Relaxed crystal structures

Sr2PdTl3 (Cm), relaxed in r2SCAN:
{"group": "Cm", "cell": {"a": 11.474, "b": 4.933, "c": 7.922, "beta": 130.07}, "sites": [["Sr", "2a", 0, 0, 0], ["Sr", "2a", 0.1062, 0, 0.5981], ["Pd", "2a", 0.3854, 0, 0.578], ["Tl", "2a", 0.3858, 0, 0.2115], ["Tl", "2a", 0.6877, 0, 0.9749], ["Tl", "2a", 0.7356, 0, 0.4171]]}

Mg2PdGa3 (Cm), relaxed in r2SCAN:
{"group": "Cm", "cell": {"a": 10.246, "b": 4.186, "c": 6.613, "beta": 131.9}, "sites": [["Mg", "2a", 0, 0, 0], ["Mg", "2a", 0.112, 0, 0.5986], ["Pd", "2a", 0.395, 0, 0.1789], ["Ga", "2a", 0.3959, 0, 0.5735], ["Ga", "2a", 0.7118, 0, 0.4137], ["Ga", "2a", 0.7186, 0, 1.0119]]}

Ca2PdIn3 (Cm), relaxed in r2SCAN:
{"group": "Cm", "cell": {"a": 11.059, "b": 4.719, "c": 7.561, "beta": 130.18}, "sites": [["Ca", "2a", 0, 0, 0], ["Ca", "2a", 0.1071, 0, 0.6064], ["Pd", "2a", 0.3886, 0, 0.5905], ["In", "2a", 0.3879, 0, 0.2176], ["In", "2a", 0.6946, 0, 0.9856], ["In", "2a", 0.7302, 0, 0.4204]]}

Sr2PdAl3 (Cm), relaxed in r2SCAN:
{"group": "Cm", "cell": {"a": 11.733, "b": 4.314, "c": 7.618, "beta": 128.45}, "sites": [["Sr", "2a", 0, 0, 0], ["Sr", "2a", 0.1429, 0, 0.5971], ["Pd", "2a", 0.4298, 0, 0.6018], ["Al", "2a", 0.356, 0, 0.2086], ["Al", "2a", 0.6986, 0, -0.0248], ["Al", "2a", 0.7939, 0, 0.3997]]}

Ca2PdAl3 (Cm), relaxed in r2SCAN:
{"group": "Cm", "cell": {"a": 10.556, "b": 4.456, "c": 7.346, "beta": 131.03}, "sites": [["Ca", "2a", 0, 0, 0], ["Ca", "2a", 0.1204, 0, 0.6128], ["Pd", "2a", 0.399, 0, 0.586], ["Al", "2a", 0.3866, 0, 0.2197], ["Al", "2a", 0.7014, 0, -0.0015], ["Al", "2a", 0.7383, 0, 0.4064]]}
